Relaxed structures: Fm-3m ScSb(100) on C2/c Bi2Se3O10(11-1)

9 cells of ScSb(100) on 2 of Bi2Se3O10(11-1), with [013] along [112]; the film is strained by +4.2% and −1.3% in the plane and −0.3% along its normal. The learned potential PET-MAD placed the film on the substrate, for up to three pairs of terminations. DFT then relaxed up to 6 Å on each side of the interface, with the rest of the substrate held and the rest of the film rigid, and the same atoms of each slab alone.

The interface (32 Bi, 160 O, 36 Sb, 36 Sc and 48 Se atoms), relaxed in r2SCAN+rVV10:
312
Lattice="-2.7447 9.1611 0 -14.668 -9.1611 0 0 0 48" pbc="T T F"
O -15.285 -1.393 7.176
O -6.579 -1.393 7.176
O -10.787 -5.072 7.713
O -4.825 4.089 7.713
Se -14.821 -2.068 8.556
Se -6.115 -2.068 8.556
O -9.091 0.458 8.867
O -0.384 0.458 8.867
Se -11.829 -5.377 8.958
Bi -8.577 -4.825 9.01
Se -5.867 3.784 8.958
Bi -2.615 4.336 9.01
O -11.927 -7.068 9.076
O -5.965 2.093 9.076
O -15.168 -5.949 9.312
O -16.284 -2.746 9.31
O -7.577 -2.746 9.31
O -9.207 3.213 9.312
O -11.398 1.93 9.396
O -2.691 1.93 9.396
Se -9.742 1.677 9.706
Se -1.036 1.677 9.706
O -12.029 -1.268 9.8
O -3.323 -1.268 9.8
O -14.857 -0.763 9.813
O -6.15 -0.763 9.813
O -10.549 -5.083 10.212
O -4.587 4.078 10.212
Bi -13.483 0.832 10.449
Bi -4.777 0.832 10.449
Bi -16.854 -0.981 11.139
Bi -8.148 -0.981 11.139
O -8.323 -4.53 11.186
O -2.361 4.631 11.186
Se -11.851 -1.902 11.3
Se -3.144 -1.902 11.3
O -9.521 1.358 11.308
O -0.814 1.358 11.308
O -12.544 -3.369 11.594
O -10.252 -2.181 11.644
O -6.582 5.792 11.594
O -4.29 6.98 11.644
Se -15.469 -4.162 11.91
Se -6.762 -4.162 11.91
O -15.297 0.539 11.954
O -6.59 0.539 11.954
O -12.304 -6.077 12.087
O -6.342 3.084 12.087
O -15.637 -2.511 12.275
O -6.931 -2.511 12.275
O -12.509 -0.739 12.296
O -3.803 -0.739 12.296
Bi -10.541 -4.735 12.447
Bi -4.58 4.426 12.447
O -12.404 2.275 12.574
O -3.698 2.275 12.574
Se -13.098 -7.278 12.98
Se -7.137 1.883 12.98
O -15.812 -4.926 13.375
O -9.85 4.235 13.375
O -8.622 -0.516 13.456
O -2.66 8.645 13.456
Se -11.322 1.918 13.852
Se -2.616 1.918 13.852
O -14.82 1.496 14.278
O -6.114 1.496 14.278
O -9.008 -2.976 14.428
Bi -13.94 -0.599 14.371
Bi -5.233 -0.599 14.371
O -3.046 6.185 14.428
O -11.785 -4.725 14.523
O -5.823 4.436 14.523
O -12.111 0.667 14.697
O -3.405 0.667 14.697
O -14.136 -3.345 14.888
O -5.429 -3.345 14.888
Se -9.033 -1.323 14.877
O -11.817 3.21 14.948
O -3.11 3.21 14.948
Se -3.072 7.838 14.877
O -11.926 -2.04 15.13
O -5.964 7.121 15.13
O -14.797 -6.484 15.318
O -8.836 2.677 15.318
Se -12.567 -3.543 15.381
Se -6.605 5.618 15.381
Bi -7.554 -4.355 15.504
Bi -1.592 4.806 15.504
O -16.155 -1.253 15.653
O -7.449 -1.253 15.653
O -13.836 -0.169 16.599
O -5.13 -0.169 16.599
Bi -10.986 -6.228 16.748
Bi -5.025 2.933 16.748
Se -14.68 -7.04 16.871
O -12.449 -4.099 16.934
Se -8.718 2.122 16.871
O -6.488 5.062 16.934
O -9.359 0.618 17.122
O -0.653 0.618 17.122
O -9.469 -4.632 17.304
O -3.507 4.529 17.304
O -13.111 -7.238 17.364
Se -12.252 -0.099 17.375
Se -3.545 -0.099 17.375
O -7.15 1.923 17.364
O -9.174 -2.089 17.554
O -3.212 7.072 17.554
O -15.462 -5.858 17.729
O -9.501 3.303 17.729
O -12.277 1.555 17.824
O -3.571 1.555 17.824
Bi -16.052 -0.823 17.881
Bi -7.345 -0.823 17.881
O -15.171 -2.917 17.974
O -6.465 -2.917 17.974
Se -9.963 -3.339 18.4
Se -4.001 5.822 18.4
O -12.714 -0.941 18.781
O -4.008 -0.941 18.781
O -11.373 -5.693 18.897
O -5.412 3.468 18.897
Se -14.125 -3.295 19.277
Se -5.418 -3.295 19.277
O -8.916 -3.717 19.704
O -2.955 5.444 19.704
Bi -10.78 3.35 19.796
Bi -2.074 3.35 19.796
O -8.625 -0.776 19.949
O -14.555 0.972 19.853
O -5.849 0.972 19.853
O -2.664 8.385 19.949
O -14.914 -4.545 20.123
O -8.952 4.616 20.123
Se -11.836 -6.535 20.303
O -10.976 0.604 20.313
O -2.27 0.604 20.313
Se -5.874 2.626 20.303
O -14.619 -2.002 20.374
O -5.913 -2.002 20.374
O -14.728 -7.252 20.556
O -8.767 1.909 20.556
O -11.638 -2.535 20.744
O -5.676 6.626 20.744
Se -9.408 0.406 20.807
Se -0.701 0.406 20.807
Bi -13.101 -0.406 20.93
Bi -4.395 -0.406 20.93
O -12.996 2.696 21.079
O -4.29 2.696 21.079
O -10.677 3.78 22.024
O -1.971 3.78 22.024
Bi -16.533 -2.279 22.173
Bi -7.827 -2.279 22.173
Se -11.521 -3.091 22.296
Se -5.559 6.07 22.296
O -9.29 -0.15 22.359
O -0.584 -0.15 22.359
O -12.162 -4.594 22.547
O -6.2 4.567 22.547
O -15.016 -0.683 22.729
O -6.309 -0.683 22.729
Se -15.054 -5.311 22.8
O -9.952 -3.289 22.79
Se -9.093 3.85 22.8
O -3.99 5.872 22.79
O -11.976 -7.301 22.98
O -6.015 1.86 22.98
O -15.08 -3.658 23.25
O -6.373 -3.658 23.25
O -12.303 -1.909 23.154
O -3.597 -1.909 23.154
Bi -10.148 -6.035 23.307
Bi -4.186 3.126 23.307
O -12.012 1.031 23.399
O -3.306 1.031 23.399
Se -15.51 0.61 23.826
Se -6.804 0.609 23.826
O -15.436 -6.168 24.225
O -9.504 3.043 24.226
O -8.263 -1.665 24.288
O -2.241 7.361 24.307
Se -2.241 0.592 24.632
Se -10.952 0.69 24.694
O -8.762 -4.191 25.021
O -14.502 0.157 25.148
O -5.81 0.191 25.136
O -2.804 4.783 25.122
Bi -4.921 -2.108 25.244
Bi -13.646 -2.263 25.265
O -3.147 -0.516 25.542
O -5.503 3.078 25.474
O -5.549 5.81 25.517
O -11.839 -0.456 25.606
O -11.372 -6.077 25.698
Se -8.642 -2.591 25.66
O -2.743 1.919 25.667
O -11.414 2.021 25.72
O -7.776 4.654 25.656
Se -2.637 6.421 25.683
O -13.708 -4.686 25.793
O -11.599 -3.333 25.924
Se -6.193 4.418 26.148
O -15.717 -3.018 26.296
O -7.082 -2.805 26.342
Bi -1.284 3.603 26.303
Bi -10.054 3.845 26.295
Se -12.151 -4.826 26.442
O -14.753 -7.693 26.827
O -8.224 2.243 26.869
Bi -13.242 0.804 27.053
Bi -4.413 1.125 27.099
O -13.542 -1.445 27.332
O -4.499 -1.756 27.456
O -9.268 -4.646 27.69
O -6.106 4.337 27.762
O -17.058 -0.961 27.927
O -3.387 2.92 27.855
O -12.246 -4.978 28.047
Se -2.84 -1.582 28.026
Se -14.065 -8.527 28.07
O -15.198 1.023 28.126
O -3.21 5.472 28.133
O -2.91 0.1 28.343
Se -8.009 1.89 28.445
O -6.454 1.449 28.698
O -9.091 0.656 28.762
Se -12.478 -1.929 28.852
O -11.931 -0.295 28.858
Se -3.889 4.166 28.935
O -11.423 2.367 28.972
Se -9.434 -5.245 29.232
Bi -15.769 -3.405 29.434
O -14.658 -7.976 29.522
O -8.433 3.138 29.473
O -5.68 6.954 29.603
O -13.898 -1.879 29.813
Bi -6.619 -1.113 30.003
O -2.476 3.959 29.993
O -8.232 -4.364 30.099
Sc -10.691 0.824 30.097
Sc -14.332 -8.165 31.518
Sb -11.096 -2.425 31.547
Sc -8.227 3.448 31.542
Sc -5.352 6.913 31.551
Sb -14.257 -5.119 31.661
Sc -8.294 -3.077 31.675
Sb -14.141 0.919 31.749
Sb -2.379 7.122 31.68
Sb -2.568 0.729 31.797
Sc -13.98 -1.94 31.907
Sb -8.3 0.448 31.898
Sb -5.398 3.789 31.857
Sc -11.403 -5.415 31.976
Sb -5.419 -2.796 31.98
Sc -5.37 0.896 31.994
Sc -2.54 3.616 31.994
Sb -11.143 2.831 32.257
Sb -11.161 0.933 34.547
Sc -11.212 -2.227 34.625
Sb -14.256 -8.315 34.692
Sc -14.241 -5.237 34.693
Sb -8.338 -2.275 34.703
Sc -2.451 0.757 34.719
Sc -14.135 0.862 34.679
Sb -5.236 6.903 34.708
Sc -2.346 6.938 34.715
Sb -11.324 -5.227 34.806
Sc -5.412 -2.293 34.799
Sb -14.108 -2.177 34.8
Sc -8.225 0.796 34.764
Sb -5.358 0.764 34.833
Sb -8.216 3.822 34.753
Sc -5.343 3.876 34.752
Sb -2.433 3.902 34.849
Sc -8.364 -5.189 34.872
Sb -14.181 -5.256 37.638
Sb -11.226 -2.202 37.638
Sb -5.422 -2.202 37.638
Sb -14.076 0.852 37.638
Sb -8.272 0.852 37.638
Sb -2.468 0.852 37.638
Sb -11.122 3.905 37.638
Sb -5.317 3.905 37.638
Sb -2.363 6.959 37.638
Sc -14.233 -8.31 37.726
Sc -11.278 -5.256 37.726
Sc -14.128 -2.202 37.726
Sc -8.324 -2.202 37.726
Sc -11.173 0.851 37.726
Sc -5.369 0.851 37.726
Sc -8.219 3.905 37.726
Sc -2.415 3.905 37.726
Sc -5.264 6.959 37.726
Sc -14.181 -5.252 40.455
Sc -11.226 -2.198 40.455
Sc -5.422 -2.198 40.455
Sc -14.076 0.856 40.455
Sc -8.272 0.856 40.455
Sc -2.467 0.856 40.455
Sc -11.121 3.909 40.455
Sc -5.317 3.909 40.455
Sc -2.362 6.963 40.455
Sb -14.231 -8.307 40.738
Sb -11.277 -5.253 40.738
Sb -14.127 -2.199 40.738
Sb -8.322 -2.199 40.738
Sb -11.172 0.854 40.738
Sb -5.368 0.854 40.738
Sb -8.217 3.908 40.738
Sb -2.413 3.908 40.738
Sb -5.263 6.962 40.738

The strained slab of Fm-3m ScSb(100) alone (36 Sb and 36 Sc atoms), relaxed in r2SCAN+rVV10:
72
Lattice="-2.7447 9.1611 0 -14.668 -9.1611 0 0 0 22.4" pbc="T T F"
Sb -14.146 -5.252 6.703
Sb -11.192 -2.198 6.703
Sb -5.387 -2.198 6.703
Sb -14.041 0.856 6.703
Sb -8.237 0.856 6.703
Sb -2.433 0.856 6.703
Sb -11.086 3.909 6.703
Sb -5.282 3.909 6.703
Sb -2.328 6.963 6.703
Sc -14.199 -8.305 6.967
Sc -11.244 -5.251 6.967
Sc -14.094 -2.197 6.967
Sc -8.29 -2.198 6.967
Sc -11.139 0.856 6.967
Sc -5.335 0.858 6.967
Sc -8.185 3.911 6.967
Sc -2.38 3.909 6.967
Sc -5.23 6.964 6.967
Sc -14.147 -5.255 9.684
Sc -11.192 -2.201 9.684
Sc -5.388 -2.201 9.684
Sc -14.042 0.852 9.684
Sc -8.238 0.852 9.684
Sc -2.433 0.852 9.684
Sc -11.087 3.906 9.684
Sc -5.283 3.906 9.684
Sc -2.329 6.96 9.684
Sb -14.199 -8.309 9.8
Sb -11.245 -5.255 9.8
Sb -14.094 -2.201 9.8
Sb -8.29 -2.201 9.8
Sb -11.14 0.853 9.8
Sb -5.335 0.853 9.8
Sb -8.185 3.906 9.8
Sb -2.381 3.906 9.8
Sb -5.231 6.96 9.8
Sb -14.148 -5.259 12.626
Sb -11.193 -2.206 12.626
Sb -5.389 -2.206 12.626
Sb -14.043 0.848 12.626
Sb -8.239 0.848 12.626
Sb -2.434 0.848 12.626
Sb -11.088 3.902 12.626
Sb -5.284 3.902 12.626
Sb -2.329 6.956 12.626
Sc -14.2 -8.313 12.714
Sc -11.245 -5.259 12.714
Sc -14.095 -2.206 12.714
Sc -8.29 -2.206 12.714
Sc -11.14 0.848 12.714
Sc -5.336 0.848 12.714
Sc -8.185 3.902 12.714
Sc -2.381 3.902 12.714
Sc -5.231 6.956 12.714
Sc -14.147 -5.255 15.442
Sc -11.193 -2.202 15.442
Sc -5.389 -2.201 15.442
Sc -14.042 0.852 15.442
Sc -8.238 0.852 15.442
Sc -2.434 0.852 15.442
Sc -11.088 3.906 15.442
Sc -5.284 3.906 15.442
Sc -2.329 6.96 15.442
Sb -14.198 -8.31 15.725
Sb -11.243 -5.257 15.725
Sb -14.093 -2.203 15.725
Sb -8.289 -2.203 15.725
Sb -11.139 0.851 15.725
Sb -5.334 0.851 15.725
Sb -8.184 3.905 15.725
Sb -2.38 3.905 15.725
Sb -5.229 6.958 15.725

The interface (32 Bi, 160 O, 36 Sb, 36 Sc and 48 Se atoms), relaxed in r2SCAN+rVV10:
312
Lattice="-2.7447 9.1611 0 -14.668 -9.1611 0 0 0 48" pbc="T T F"
O -11.618 -1.407 7.263
O -2.912 -1.407 7.263
O -8.48 -3.664 8.668
O -2.518 5.498 8.668
Se -11.956 -1.729 8.801
Se -3.25 -1.729 8.801
Bi -8.432 -1.177 8.938
Bi -2.471 7.984 8.938
O -12.553 -3.268 9.081
O -15.789 0.677 9.097
O -7.082 0.677 9.097
O -6.592 5.893 9.081
Se -15.632 -3.921 9.317
Se -6.926 -3.921 9.317
O -12.362 -5.997 9.373
O -6.4 3.165 9.373
O -12.927 -0.598 9.5
O -4.22 -0.598 9.5
O -10.528 -1.797 9.704
O -4.566 7.364 9.704
O -15.449 -2.266 9.845
O -6.743 -2.266 9.845
Bi -10.769 -4.651 9.898
Bi -4.807 4.51 9.898
O -12.445 2.502 10.048
O -3.738 2.502 10.048
Se -13.221 -7.219 10.216
Se -7.259 1.942 10.216
O -15.941 -4.817 10.723
O -9.979 4.344 10.723
O -8.626 -0.457 10.952
O -2.664 8.704 10.952
Se -11.372 1.995 11.235
Se -2.666 1.995 11.235
O -14.884 1.469 11.474
O -6.177 1.469 11.474
Bi -13.951 -0.529 11.636
Bi -5.244 -0.529 11.636
O -11.719 -4.699 11.922
O -9.029 -2.973 11.853
O -5.758 4.462 11.922
O -3.068 6.188 11.853
O -12.155 0.701 12.024
O -3.449 0.701 12.024
O -14.094 -3.406 12.225
O -8.132 5.755 12.225
Se -9.074 -1.347 12.355
Se -3.113 7.814 12.355
O -11.733 3.176 12.481
O -3.027 3.176 12.481
O -11.899 -2.04 12.557
O -5.937 7.121 12.557
O -14.783 -6.48 12.715
O -8.821 2.681 12.715
Se -12.558 -3.516 12.786
Se -6.597 5.646 12.786
Bi -7.534 -4.349 12.92
Bi -1.572 4.812 12.92
O -16.183 -1.269 13.063
O -7.477 -1.269 13.063
O -13.836 -0.169 13.985
O -5.13 -0.169 13.985
Bi -10.986 -6.228 14.134
Bi -5.025 2.933 14.134
Se -14.68 -7.04 14.257
O -12.449 -4.099 14.32
Se -8.718 2.122 14.257
O -6.488 5.062 14.32
O -9.359 0.618 14.508
O -0.653 0.618 14.508
O -9.469 -4.632 14.69
O -3.507 4.529 14.69
O -13.111 -7.238 14.75
Se -12.252 -0.099 14.761
Se -3.545 -0.099 14.761
O -7.15 1.923 14.75
O -9.174 -2.089 14.941
O -3.212 7.072 14.941
O -15.462 -5.858 15.115
O -9.501 3.303 15.115
O -12.277 1.555 15.211
O -3.571 1.555 15.211
Bi -16.052 -0.823 15.268
Bi -7.345 -0.823 15.268
O -15.171 -2.917 15.36
O -6.465 -2.917 15.36
Se -9.963 -3.339 15.787
Se -4.001 5.822 15.787
O -12.714 -0.941 16.167
O -4.008 -0.941 16.167
O -11.373 -5.693 16.283
O -5.412 3.468 16.283
Se -14.125 -3.295 16.663
Se -5.418 -3.295 16.663
O -8.916 -3.717 17.09
O -2.955 5.444 17.09
O -14.555 0.972 17.239
O -5.849 0.972 17.239
Bi -10.78 3.35 17.183
Bi -2.074 3.35 17.183
O -8.625 -0.776 17.335
O -2.664 8.385 17.335
O -14.914 -4.545 17.509
O -8.952 4.616 17.509
Se -11.836 -6.535 17.689
O -10.976 0.604 17.7
O -2.27 0.604 17.7
Se -5.874 2.626 17.689
O -14.619 -2.002 17.76
O -5.913 -2.002 17.76
O -14.728 -7.252 17.942
O -8.767 1.909 17.942
O -11.638 -2.535 18.13
O -5.676 6.626 18.13
Se -9.408 0.406 18.193
Se -0.701 0.406 18.193
Bi -13.101 -0.406 18.316
Bi -4.395 -0.406 18.316
O -12.996 2.696 18.465
O -4.29 2.696 18.465
O -10.677 3.78 19.41
O -1.971 3.78 19.41
Bi -16.533 -2.279 19.56
Bi -7.827 -2.279 19.56
Se -11.521 -3.091 19.683
O -9.29 -0.15 19.746
O -0.584 -0.15 19.746
Se -5.559 6.07 19.683
O -12.162 -4.594 19.933
O -6.2 4.567 19.933
O -15.016 -0.683 20.115
O -6.309 -0.683 20.115
Se -15.054 -5.311 20.186
O -9.952 -3.289 20.176
Se -9.093 3.85 20.186
O -3.99 5.872 20.176
O -11.976 -7.301 20.366
O -6.015 1.86 20.366
O -12.303 -1.909 20.541
O -3.597 -1.909 20.541
O -15.08 -3.658 20.636
O -6.373 -3.658 20.636
Bi -10.148 -6.035 20.693
Bi -4.186 3.126 20.693
O -12.012 1.031 20.785
O -3.306 1.031 20.785
Se -15.51 0.61 21.212
Se -6.804 0.609 21.212
O -15.517 -6.154 21.593
O -9.555 3.008 21.593
O -8.214 -1.744 21.709
O -2.252 7.417 21.709
Se -10.966 0.654 22.089
Se -2.259 0.654 22.089
O -14.464 0.232 22.516
O -5.757 0.232 22.516
Bi -13.583 -1.863 22.608
Bi -4.877 -1.863 22.608
O -8.651 -4.24 22.665
O -2.689 4.921 22.665
O -11.428 -5.988 22.761
O -5.466 3.173 22.761
O -11.755 -0.596 22.935
O -3.048 -0.596 22.935
O -13.779 -4.609 23.125
Se -8.677 -2.586 23.115
O -7.817 4.553 23.125
Se -2.715 6.575 23.115
O -11.46 1.947 23.186
O -2.754 1.947 23.186
O -11.569 -3.303 23.368
O -5.607 5.858 23.368
O -14.441 -7.747 23.555
Se -12.21 -4.807 23.619
O -8.479 1.414 23.555
Se -6.248 4.354 23.619
Bi -9.942 3.543 23.741
Bi -1.236 3.543 23.741
O -15.798 -2.516 23.89
O -7.092 -2.516 23.89
O -4.801 -1.484 24.786
O -13.461 -1.595 24.875
Bi -4.672 1.702 25
Se -14.349 -8.291 25.108
Se -8.357 0.929 25.139
Bi -13.323 1.672 25.081
O -12.179 -5.391 25.155
O -6.161 3.813 25.16
O -3.012 8.489 25.192
O -8.938 -0.619 25.367
Se -11.802 -1.39 25.499
O -6.762 0.627 25.547
O -3.174 3.32 25.543
O -15.497 0.591 25.565
O -8.54 -3.45 25.736
Se -3.299 -1.431 25.674
O -11.951 3.29 25.651
O -2.658 5.772 25.881
O -15.063 -7.148 26.03
O -11.945 0.216 26.03
O -9.069 2.085 26.026
Bi -15.66 -1.89 26.067
Bi -6.986 -1.909 26.136
O -3.294 0.217 26.084
Se -9.791 -4.384 26.394
Se -3.666 4.623 26.596
O -11.955 -2.277 26.938
O -14.673 -3.997 27.034
O -3.994 -2.168 27.05
O -5.235 2.372 27.067
O -13.724 1.973 27.389
O -6.331 -3.837 27.522
Se -13.267 -4.579 27.703
O -16.963 -0.273 27.793
O -14.209 -0.626 27.938
O -9.453 -4.558 28.026
O -8.14 -1.723 28.116
O -2.882 4.253 28.069
O -5.548 -0.041 28.2
O -10.136 0.17 28.249
O -4.258 7.089 28.211
Se -14.566 0.962 28.481
Se -5.221 1.597 28.554
Bi -1.615 2.585 28.658
O -13.833 -5.797 28.849
O -3.505 1.34 28.78
Se -8.375 4.745 28.887
Se -3.13 8.049 28.901
Bi -12.322 -1.351 29.042
Bi -3.772 -1.172 29.049
Se -9.03 -0.725 29.034
O -13.011 -3.544 29.114
Bi -11.569 2.775 29.207
O -16.693 -2.01 29.746
O -13.302 0.945 29.735
O -5.1 -2.952 29.768
O -1.296 0.021 29.784
O -9.793 4.201 29.829
O -9.974 -1.814 29.942
O -7.997 0.24 29.892
Sc -13.373 -4.997 30.742
Sb -10.464 -5.254 31.534
Sb -1.559 3.63 31.468
Sc -16.308 -2.255 31.77
Sb -13.343 -2.214 31.846
Sb -4.583 0.47 31.843
Sb -13.466 -8.393 31.857
Sc -4.696 -2.683 31.938
Sc -1.628 0.412 31.897
Sc -7.531 0.566 31.903
Sc -13.419 0.835 31.905
Sb -10.506 0.919 31.886
Sb -7.266 3.524 31.915
Sc -10.134 3.906 31.924
Sb -4.552 6.535 31.888
Sc -10.338 -2.208 31.958
Sb -7.513 -2.372 32.061
Sc -4.444 3.569 32.087
Sb -13.326 -5.431 34.687
Sc -10.456 -5.453 34.784
Sb -16.203 -2.464 34.762
Sc -13.309 -2.424 34.803
Sc -4.551 0.525 34.8
Sb -1.646 0.607 34.826
Sc -16.155 0.676 34.756
Sc -10.382 0.707 34.797
Sc -7.38 3.636 34.824
Sc -1.508 3.65 34.802
Sc -4.439 6.7 34.79
Sb -4.593 -2.481 34.879
Sb -10.424 -2.393 34.856
Sc -7.505 -2.421 34.868
Sb -7.468 0.623 34.862
Sb -13.275 0.687 34.854
Sb -4.428 3.614 34.879
Sb -10.293 3.711 34.861
Sb -10.447 -5.481 37.702
Sb -13.296 -2.427 37.702
Sb -7.492 -2.427 37.702
Sb -16.146 0.627 37.702
Sb -10.342 0.627 37.702
Sb -4.538 0.627 37.702
Sb -7.387 3.68 37.702
Sb -1.583 3.68 37.702
Sb -4.433 6.734 37.702
Sc -13.348 -5.481 37.79
Sc -16.198 -2.427 37.79
Sc -10.394 -2.427 37.79
Sc -4.59 -2.427 37.79
Sc -13.243 0.627 37.79
Sc -7.439 0.627 37.79
Sc -1.635 0.627 37.79
Sc -10.289 3.68 37.79
Sc -4.485 3.68 37.79
Sc -10.447 -5.477 40.518
Sc -13.296 -2.423 40.518
Sc -7.492 -2.423 40.518
Sc -16.146 0.631 40.518
Sc -10.342 0.631 40.518
Sc -4.537 0.631 40.518
Sc -7.387 3.685 40.518
Sc -1.583 3.685 40.518
Sc -4.433 6.738 40.518
Sb -13.347 -5.478 40.801
Sb -16.197 -2.424 40.801
Sb -10.392 -2.424 40.801
Sb -4.588 -2.424 40.801
Sb -13.242 0.629 40.801
Sb -7.438 0.629 40.801
Sb -1.633 0.629 40.801
Sb -10.287 3.683 40.801
Sb -4.483 3.683 40.801
